Relaxed structures: Fm-3m Cu(110) on R3c BaB2O4(11-20)

10 cells of Cu(110) on 1 of BaB2O4(11-20), with [3-3-2] along [1-10-1]; the film is strained by +0.7% and −0.7% in the plane and +0.3% along its normal. The learned potential PET-MAD placed the film on the substrate, for up to three pairs of terminations. DFT then relaxed up to 6 Å on each side of the interface, with the rest of the substrate held and the rest of the film rigid, and the same atoms of each slab alone.

The strained slab of Fm-3m Cu(110) alone (Cu100), relaxed in r2SCAN+rVV10:
100
Lattice="8.3411 0 0 -2.1514 10.797 0 0 0 25.6" pbc="T T F"
Cu 2.065 0.868 7.223
Cu 4.352 1.949 7.222
Cu 6.639 3.029 7.222
Cu 0.584 4.108 7.222
Cu 2.87 5.189 7.222
Cu 5.157 6.269 7.222
Cu -0.896 7.349 7.222
Cu 1.392 8.427 7.222
Cu 3.681 9.506 7.222
Cu 5.968 10.586 7.222
Cu 6.235 0.869 8.357
Cu 0.181 1.948 8.357
Cu 2.468 3.028 8.357
Cu 4.754 4.109 8.356
Cu 7.042 5.189 8.357
Cu 0.987 6.268 8.357
Cu 3.275 7.347 8.358
Cu 5.563 8.427 8.359
Cu -0.491 9.506 8.359
Cu 1.797 10.586 8.357
Cu 2.064 0.87 9.671
Cu 4.351 1.948 9.671
Cu 6.638 3.029 9.67
Cu 0.584 4.109 9.671
Cu 2.872 5.188 9.67
Cu 5.159 6.267 9.671
Cu -0.895 7.347 9.672
Cu 1.392 8.427 9.671
Cu 3.679 9.507 9.671
Cu 5.967 10.586 9.671
Cu 6.234 0.869 10.911
Cu 0.179 1.949 10.912
Cu 2.466 3.028 10.912
Cu 4.754 4.107 10.912
Cu 7.041 5.187 10.912
Cu 0.988 6.267 10.912
Cu 3.275 7.347 10.912
Cu 5.562 8.427 10.912
Cu -0.492 9.506 10.912
Cu 1.795 10.586 10.912
Cu 2.062 0.868 12.168
Cu 4.349 1.948 12.168
Cu 6.636 3.027 12.168
Cu 0.583 4.107 12.169
Cu 2.87 5.187 12.168
Cu 5.157 6.266 12.168
Cu -0.897 7.346 12.169
Cu 1.39 8.426 12.168
Cu 3.677 9.506 12.169
Cu 5.964 10.585 12.168
Cu 6.232 0.868 13.424
Cu 0.178 1.947 13.424
Cu 2.465 3.027 13.424
Cu 4.752 4.107 13.424
Cu 7.04 5.186 13.424
Cu 0.986 6.266 13.424
Cu 3.273 7.346 13.424
Cu 5.56 8.426 13.424
Cu -0.494 9.505 13.424
Cu 1.793 10.585 13.424
Cu 2.062 0.868 14.662
Cu 4.349 1.948 14.662
Cu 6.636 3.027 14.662
Cu 0.583 4.107 14.662
Cu 2.87 5.187 14.662
Cu 5.157 6.267 14.662
Cu -0.897 7.346 14.662
Cu 1.39 8.426 14.662
Cu 3.677 9.506 14.662
Cu 5.965 10.585 14.662
Cu 6.235 0.87 15.9
Cu 0.182 1.95 15.9
Cu 2.469 3.03 15.9
Cu 4.756 4.109 15.9
Cu 7.043 5.189 15.9
Cu 0.989 6.269 15.9
Cu 3.276 7.348 15.9
Cu 5.564 8.428 15.9
Cu -0.49 9.508 15.9
Cu 1.797 10.587 15.9
Cu 2.063 0.868 17.197
Cu 4.351 1.948 17.197
Cu 6.638 3.028 17.197
Cu 0.584 4.107 17.197
Cu 2.871 5.187 17.197
Cu 5.158 6.267 17.197
Cu -0.896 7.346 17.197
Cu 1.392 8.426 17.197
Cu 3.679 9.506 17.197
Cu 5.966 10.586 17.197
Cu 6.233 0.868 18.335
Cu 0.179 1.948 18.335
Cu 2.466 3.027 18.335
Cu 4.753 4.107 18.335
Cu 7.04 5.187 18.335
Cu 0.987 6.266 18.335
Cu 3.274 7.346 18.335
Cu 5.561 8.426 18.335
Cu -0.493 9.505 18.335
Cu 1.794 10.585 18.335
